Relaxed structures from a DFT study of an O vacancy near the interface of amorphous Al2O3 on amorphous InGa3Zn2O8

They can include metastable forms and reference structures, such as a clean host or a free molecule. Learned potentials proposed many of the starting structures, and made any amorphous part.

A reaction's end (Al52Ga30H2In10O157Zn20, charge +2), relaxed in HSE06:
271
Lattice="11 0 0 0 11 0 0 0 25.3497" pbc="T T T"
O 7.723 9.534 0.07
O 0.287 9.976 0.112
Ga 8.351 3.881 0.226
Zn 7.027 0.339 0.4
In 2.531 3.92 0.421
Ga 9.499 9.415 0.506
Zn 3.578 0.692 0.647
Ga 5.573 5.4 0.95
O 3.709 5.545 1.048
Ga 3.087 7.3 1.059
O 6.01 7.346 1.113
O 5.767 3.249 1.203
O 8.89 5.51 1.174
O 1.255 7.72 1.194
In 10.879 6.118 1.261
O 9.037 2.865 1.605
O 3.199 10.077 1.629
O 0.309 0.898 1.716
O 2.946 2.297 1.666
Zn 10.982 2.816 1.67
Zn 1.329 9.908 1.836
O 9.112 10.232 2.148
O 6.355 0.439 2.173
O 0.761 4.448 2.341
Ga 6.101 2.174 2.608
H 9.884 7.577 2.596
O 3.759 7.729 2.716
O 5.993 5.568 2.835
Zn 8.041 5.941 2.852
Ga 10.274 0.271 3.177
Ga 5.593 7.469 3.174
Ga 3.776 9.756 3.333
In 7.373 10.031 3.319
Zn 8.894 3.444 3.409
Ga 2.878 1.983 3.457
O 7.554 7.792 3.547
O 0.393 9.752 3.599
O 4.68 2.533 3.848
O 5.505 9.358 3.778
Zn 4.823 4.576 3.948
O 0.972 6.652 3.936
Ga 10.697 7.971 3.937
O 7.305 2.41 3.969
O 2.926 0.28 4.067
Ga 1.278 4.742 4.099
O 10.003 1.789 4.256
O 8.734 5.046 4.408
Zn 2.811 7.054 4.361
H 7.754 7.692 4.489
O 1.77 2.874 4.568
O 3.121 5.127 4.692
O 8.672 10.618 4.861
O 2.985 8.884 4.988
O 5.097 7.188 5.112
Zn 1.636 10.31 5.109
Ga 8.284 1.427 5.234
Ga 5.489 2.381 5.558
O 9.95 7.936 5.589
O 5.93 4.185 5.651
O 0.542 4.615 5.838
Zn 10.706 2.839 5.933
O 6.602 0.999 6.026
Ga 4.489 8.659 6.079
In 7.82 4.837 6.329
Zn 4.838 5.785 6.386
O 8.769 2.719 6.524
In 2.455 3.792 6.536
Zn 10.759 6.281 6.572
O 4.06 2.378 6.732
In 9.162 9.534 6.703
O 0.562 10.232 6.656
O 4.558 10.319 6.902
O 7.134 9.11 7.192
O 1.372 7.028 7.406
Ga 6.304 10.724 7.385
O 0.983 2.404 7.477
O 9.245 5.628 7.494
O 6.314 6.017 7.629
O 3.658 5.039 7.73
Zn 1.462 0.507 7.829
Ga 0.873 8.696 7.772
O 4.176 7.993 7.852
O 8.907 0.191 8.102
O 10.14 8.755 8.449
Ga 4.477 1.906 8.454
In 8.076 2.143 8.526
O 6.154 1.127 8.646
Zn 2.868 6.625 8.706
Ga 3.859 9.779 8.676
In 6.205 7.787 8.792
O 3.218 0.687 8.885
O 7.151 3.965 8.914
Ga 5.465 4.811 8.924
O 2.017 9.569 8.86
Ga 0.398 2.728 9.247
Zn 8.828 5.09 9.279
O 9.666 3.183 9.548
O 5.529 9.701 9.547
O 0.287 0.858 9.718
O 4.533 3.276 9.661
O 1.641 3.958 9.83
Ga 9.627 10.921 9.819
Ga 9.523 7.883 9.93
O 4.907 6.264 9.97
O 7.808 7.278 9.971
Zn 1.977 0.087 10.404
O 10.089 6.215 10.39
Zn 6.308 0.226 10.561
O 8.232 0.996 10.56
O 2.115 6.928 10.603
Ga 3.116 3.356 10.828
O 9.818 9.457 10.985
In 0.776 5.41 11.187
O 3.029 9.788 11.309
O 2.459 1.776 11.527
In 9.158 2.579 11.694
Zn 7.868 6.317 11.768
Ga 4.481 6.359 11.771
Ga 2.223 8.28 11.892
O 10.999 3.542 12
O 3.571 4.677 12.039
O 5.344 1.012 12.052
O 8.218 4.447 12.142
O 6.106 6.929 12.411
Zn 3.723 0.117 12.553
O 10.325 1.099 12.84
Ga 1.108 1.577 12.831
Ga 9.883 9.101 12.855
O 3.517 7.463 12.966
O 8.521 7.854 12.966
O 0.659 8.33 12.99
O 0.643 5.652 13.293
Ga 6.201 1.869 13.401
O 2.004 0.084 13.502
Ga 6.766 8.258 13.55
O 8.046 2.115 13.614
O 6.006 3.677 13.666
Al 0.076 4.066 13.72
Al 7.832 4.097 13.836
Zn 4.132 4.157 13.781
O 6.58 10.052 13.779
O 1.309 2.867 14.087
Al 0.726 7.067 14.281
O 9.734 10.037 14.433
Ga 9.466 0.954 14.593
O 9.555 4.045 14.607
O 7.519 5.617 14.797
Al 3.766 7.512 14.813
O 4.236 5.726 15.021
O 5.534 1.378 15.107
O 5.795 7.635 15.091
O 3.398 9.32 15.069
Al 2.035 10.494 15.139
O 2.121 6.807 15.263
O 10.356 7.298 15.329
Al 6.503 10.865 15.311
O 3.325 3.454 15.506
Al 5.903 5.814 15.63
Al 8.796 6.511 15.734
O 8.092 0.397 15.91
O 10.561 1.926 15.903
Al 1.481 2.537 15.856
Al 2.591 5.152 15.89
Al 9.983 9.011 15.942
O 2.319 0.978 16.037
O 0.716 9.672 16.029
O 0.89 4.306 16.119
O 8.299 8.234 16.083
Al 4.833 2.722 16.157
Al 9.872 3.591 16.404
O 5.866 4.149 16.479
O 5.775 9.836 16.515
Al 6.624 8.242 16.726
Al 4.108 9.39 16.705
O 9.045 5.208 16.945
O 8.163 2.904 16.965
O 4.115 7.685 17.007
O 6.739 6.404 17.182
Al 7.377 4.449 17.37
Al 8.062 1.243 17.469
O 4.393 1.974 17.65
O 2.713 5.349 17.631
O 2.967 10.223 17.638
O 1.628 2.551 17.805
Al 1.209 9.648 17.757
Al 2.769 1.052 17.902
O 10.266 9.137 18.086
O 10.393 3.489 18.227
Al 1.256 4.377 18.217
Al 2.96 7.022 18.153
O 1.489 7.991 18.238
O 6.626 0.672 18.331
O 9.446 0.831 18.49
Al 0.014 1.825 18.548
O 6.926 8.585 18.45
O 0.982 0.215 18.597
O 0.204 5.765 18.588
Al 9.553 5.097 18.949
Al 7.335 6.884 18.921
Al 10.837 7.467 18.935
O 7.571 4.83 19.096
O 9.078 6.903 19.079
Al 5.217 1.616 19.199
Al 6.47 10.123 19.343
Al 9.531 10.255 19.329
O 3.492 0.976 19.653
O 4.846 9.399 19.711
O 3.553 6.87 19.794
O 1.971 4.288 20.026
O 5.986 3.003 20.14
O 6.074 6.532 20.136
O 8.029 10.075 20.23
O 0.553 1.903 20.267
Al 1.062 0.158 20.47
Al 6.235 4.783 20.525
O 5.817 0.543 20.625
O 2.21 9.765 20.626
O 9.837 4.759 20.69
O 0.26 7.531 20.661
Al 4.989 7.888 20.692
Al 3.865 10.536 20.65
Al 3.003 5.539 20.788
O 10.516 10.33 20.758
Al 1.38 3.092 21.191
Al 6.623 1.916 21.464
O 4.45 4.743 21.478
Al 0.116 5.864 21.506
Al 1.803 8.15 21.518
O 6.274 8.645 21.776
O 1.861 6.268 21.91
Al 7.663 9.624 21.901
O 8.3 2.418 21.964
O 3.661 8.145 21.96
O 7.24 4.954 22.068
O 2.755 2.482 22.202
Al 8.932 4.263 22.15
O 1.064 0.395 22.289
O 0.498 4.01 22.38
O 3.98 10.97 22.458
Al 4.178 3.432 22.635
Al 10.694 10.186 22.555
O 9.16 9.113 22.725
O 5.674 2.519 22.839
O 9.903 6.074 22.798
O 7.176 0.147 22.879
Al 2.547 0.872 22.991
O 0.834 8.795 23.019
Al 8.495 1.439 23.447
Al 6.65 5.834 23.487
Al 9.308 7.515 23.506
Al 5.434 10.822 23.459
Al 4.201 7.995 23.588
O 9.978 0.526 23.875
O 9.319 3.82 23.943
O 5.174 6.605 23.91
Al 0.085 4.028 24.047
O 7.669 7.172 24.03
O 5.324 9.238 24.263
O 4.071 3.526 24.399
O 2.173 0.66 24.657
Al 5.737 2.716 24.747
O 2.832 8.027 24.705
O 7.549 2.052 24.83
Al 1.028 8.402 24.758
O 5.218 0.902 24.889
O 6.689 4.651 24.862
O 0.952 5.2 25.033
O 10.185 7.814 25.043
Al 6.575 8.197 25.02
Al 0.448 0.829 25.124
O 0.555 2.649 25.068

A reaction's end (Al52Ga30H2In10O157Zn20, charge +2), relaxed in HSE06:
271
Lattice="11 0 0 0 11 0 0 0 25.3497" pbc="T T T"
O 7.747 9.522 0.088
Ga 8.416 4.042 0.196
O 0.441 10.046 0.156
In 2.544 3.889 0.327
Ga 9.57 9.614 0.428
Zn 7.011 0.305 0.465
Zn 3.607 0.72 0.662
O 5.634 7.235 0.694
Ga 5.539 5.279 0.934
Ga 3.505 7.346 0.946
O 3.692 5.475 1.09
O 5.772 3.201 1.174
O 9.052 5.638 1.179
O 1.466 7.777 1.183
In 0.087 6.186 1.309
Zn 10.92 2.93 1.55
O 8.981 2.97 1.564
O 0.334 1.046 1.68
O 2.969 2.327 1.651
O 3.297 10.122 1.677
Zn 1.442 9.753 1.852
O 9.12 10.399 2.1
O 6.274 0.369 2.233
O 0.75 4.454 2.36
Ga 6.087 2.147 2.606
H 9.93 7.992 2.587
O 3.958 7.806 2.711
O 6.021 5.598 2.776
Zn 8.047 6.044 2.814
H 9.205 7.999 2.862
Ga 10.319 0.401 3.092
O 7.443 7.924 3.101
Ga 2.884 2.042 3.436
Zn 8.863 3.493 3.387
Ga 5.678 7.453 3.396
Ga 3.88 9.833 3.377
In 7.374 9.991 3.371
O 0.444 9.869 3.604
O 0.856 6.76 3.711
O 4.68 2.598 3.83
O 7.309 2.414 3.937
Zn 4.806 4.641 3.917
O 3.01 0.357 4.094
Ga 1.267 4.734 4.081
Zn 2.797 7.091 4.16
O 5.485 9.472 4.2
O 9.979 1.834 4.256
Ga 10.97 8.209 4.287
O 8.707 5.11 4.362
O 1.787 2.897 4.594
O 3.06 5.218 4.56
O 2.936 8.87 4.938
O 8.649 10.624 4.915
Ga 8.26 1.442 5.226
O 5.124 7.126 5.169
Zn 1.766 10.46 5.176
Ga 5.454 2.426 5.551
O 5.89 4.231 5.622
O 0.501 4.673 5.79
O 10.04 8.004 5.763
Zn 10.632 2.899 5.95
O 6.568 1.051 6.028
Ga 4.545 8.729 5.973
In 7.783 4.906 6.251
O 8.704 2.772 6.512
In 2.397 3.797 6.545
Zn 4.781 5.789 6.475
O 4.032 2.413 6.729
Zn 10.746 6.248 6.717
O 0.632 10.284 6.657
In 9.059 9.577 6.754
O 4.476 10.362 6.896
O 7.057 9.15 7.221
Ga 6.223 10.773 7.366
O 0.919 2.46 7.476
O 9.176 5.617 7.504
O 1.312 7.073 7.466
O 3.518 5.072 7.705
O 6.294 5.95 7.692
Zn 1.438 0.574 7.848
O 4.193 8 7.785
Ga 0.833 8.757 7.793
O 8.899 0.251 8.092
Ga 4.433 1.93 8.451
In 8.05 2.174 8.537
O 10.103 8.867 8.5
O 6.115 1.159 8.646
Ga 3.827 9.764 8.636
Zn 2.843 6.662 8.711
In 6.161 7.796 8.797
O 3.167 0.713 8.874
O 2.012 9.532 8.92
O 7.162 3.954 9.148
Ga 5.525 4.809 9.05
Ga 0.382 2.74 9.278
Zn 8.805 5.101 9.314
O 5.476 9.718 9.543
O 9.655 3.188 9.552
O 0.285 0.859 9.711
O 4.492 3.305 9.65
O 1.627 3.967 9.842
Ga 9.619 10.924 9.808
O 4.874 6.282 9.984
O 7.782 7.295 9.973
Ga 9.494 7.916 9.956
O 10.102 6.247 10.345
Zn 1.981 0.078 10.415
Zn 6.277 0.234 10.556
O 8.215 0.992 10.555
O 2.138 6.925 10.641
Ga 3.091 3.362 10.847
O 9.794 9.476 11.012
In 0.761 5.426 11.189
O 3.02 9.796 11.353
O 2.443 1.776 11.538
In 9.135 2.579 11.692
Zn 7.827 6.319 11.78
Ga 4.431 6.377 11.789
Ga 2.211 8.291 11.923
O 10.978 3.547 11.983
O 5.329 1.015 12.062
O 3.564 4.674 12.055
O 8.224 4.463 12.159
O 6.071 6.938 12.412
Zn 3.722 0.11 12.592
O 10.316 1.107 12.849
Ga 1.103 1.564 12.85
Ga 9.863 9.099 12.87
O 3.492 7.466 13.006
O 8.498 7.854 12.968
O 0.638 8.323 13
O 0.629 5.644 13.293
Ga 6.194 1.862 13.411
O 1.994 0.08 13.531
O 8.038 2.111 13.615
Ga 6.742 8.256 13.557
O 6.005 3.672 13.672
Al 0.054 4.056 13.701
Al 7.831 4.091 13.846
Zn 4.136 4.152 13.792
O 6.56 10.048 13.789
O 1.293 2.872 14.093
Al 0.719 7.055 14.285
O 9.73 10.035 14.443
Ga 9.459 0.955 14.602
O 9.552 4.03 14.612
O 7.516 5.608 14.804
Al 3.754 7.504 14.857
O 4.231 5.714 15.037
O 5.526 1.369 15.116
O 5.8 7.62 15.106
O 3.394 9.319 15.087
Al 2.026 10.482 15.167
O 2.104 6.785 15.277
O 10.348 7.289 15.326
Al 6.494 10.856 15.325
O 3.316 3.441 15.512
Al 5.902 5.796 15.641
Al 8.793 6.499 15.744
O 8.086 0.387 15.913
O 10.562 1.916 15.914
Al 1.463 2.521 15.865
Al 2.578 5.13 15.893
Al 9.981 8.998 15.94
O 2.311 0.971 16.052
O 8.304 8.225 16.097
O 0.703 9.657 16.053
Al 4.823 2.71 16.17
O 0.873 4.287 16.154
Al 9.882 3.589 16.417
O 5.868 4.13 16.49
O 5.774 9.817 16.526
Al 6.631 8.226 16.734
Al 4.105 9.384 16.727
O 9.056 5.198 16.947
O 8.172 2.884 16.957
O 4.091 7.669 16.979
O 6.75 6.38 17.188
Al 7.395 4.428 17.365
Al 8.06 1.227 17.477
O 2.703 5.332 17.628
O 2.94 10.206 17.642
O 4.387 1.947 17.657
O 1.616 2.533 17.818
Al 1.19 9.626 17.787
Al 2.758 1.034 17.916
Al 2.951 7.003 18.139
O 10.275 9.116 18.127
Al 1.253 4.36 18.227
O 6.63 0.63 18.332
O 10.379 3.479 18.266
O 1.482 7.965 18.265
O 9.447 0.827 18.5
O 6.931 8.548 18.46
O 0.964 0.205 18.618
Al 0.011 1.817 18.565
O 0.203 5.736 18.657
Al 7.345 6.853 18.925
Al 9.551 5.072 19.014
Al 10.835 7.445 18.983
O 7.605 4.772 19.097
O 9.079 6.874 19.112
Al 5.22 1.552 19.193
Al 9.551 10.256 19.341
Al 6.473 10.075 19.363
O 4.823 9.363 19.639
O 3.494 0.931 19.659
O 3.598 6.83 19.75
O 1.999 4.256 19.996
O 6.052 2.908 20.121
O 6.081 6.456 20.104
O 8.053 10.065 20.221
O 0.55 1.903 20.291
Al 1.052 0.162 20.493
Al 6.23 4.708 20.492
O 5.809 0.455 20.619
Al 5.007 7.841 20.617
O 2.17 9.759 20.611
Al 3.85 10.459 20.645
Al 3.049 5.497 20.737
O 0.25 7.513 20.713
O 9.799 4.788 20.802
O 10.51 10.333 20.792
Al 1.432 3.08 21.183
Al 6.639 1.804 21.442
O 4.476 4.621 21.353
Al 1.824 8.142 21.513
Al 0.182 5.843 21.574
O 6.33 8.584 21.637
O 1.954 6.276 21.864
O 3.684 8.232 21.862
Al 7.711 9.541 21.872
O 8.333 2.264 21.962
O 7.252 4.84 22.034
Al 8.851 4.025 22.089
O 2.799 2.459 22.176
O 1.06 0.394 22.326
O 0.602 4.051 22.352
O 3.979 10.947 22.45
Al 4.233 3.396 22.598
Al 10.729 10.139 22.576
O 9.199 9.05 22.738
O 7.19 0.061 22.85
O 5.709 2.438 22.817
Al 2.57 0.874 22.98
O 0.901 8.799 23.045
O 10.266 6.116 23.073
Al 6.677 5.789 23.418
Al 4.276 7.918 23.45
Al 5.442 10.79 23.431
Al 8.471 1.29 23.476
O 5.114 6.425 23.457
Al 9.407 7.497 23.615
O 9.296 3.877 23.878
O 9.962 0.413 23.971
Al 0.052 4.279 23.97
O 7.709 7.122 24.003
O 5.411 9.162 24.119
O 4.141 3.502 24.366
O 2.962 8.025 24.638
O 2.229 0.785 24.66
Al 5.784 2.643 24.723
O 7.558 1.966 24.822
Al 1.156 8.432 24.779
O 5.237 0.837 24.884
O 6.734 4.656 24.855
O 0.517 2.76 24.978
O 1.043 5.261 25.049
Al 6.64 8.205 24.971
Al 0.514 0.914 25.141
O 10.245 7.939 25.138
